Relaxed surfaces of W9Ta2As (P4/nmm)

Miller indices refer to the conventional cell with roughly a = 3.2 Å, c = 37.6 Å. A slab's termination, or an adsorbate's site, needn't be the most stable one. Unless it was free, the lattice is the bulk crystal's, which may come from another functional.

A (001) slab (2 As, 4 Ta and 18 W atoms), relaxed in PBEsol:
24
Lattice="3.1899 0 0 0 3.1899 0 0 0 50.6471" pbc="T T F"
As 2.392 2.392 7.417
W 0.797 0.797 8.712
Ta 2.392 2.392 10.315
W 0.797 0.797 11.936
W 2.392 2.392 13.468
W 0.797 0.797 15.062
W 2.392 2.392 16.605
W 0.797 0.797 18.19
W 2.392 2.392 19.731
Ta 0.797 0.797 21.359
W 2.392 2.392 22.99
W 0.797 0.797 24.527
W 2.392 2.392 26.12
W 0.797 0.797 27.658
Ta 2.392 2.392 29.288
W 0.797 0.797 30.916
W 2.392 2.392 32.457
W 0.797 0.797 34.042
W 2.392 2.392 35.585
W 0.797 0.797 37.179
W 2.392 2.392 38.711
Ta 0.797 0.797 40.332
W 2.392 2.392 41.935
As 0.797 0.797 43.23
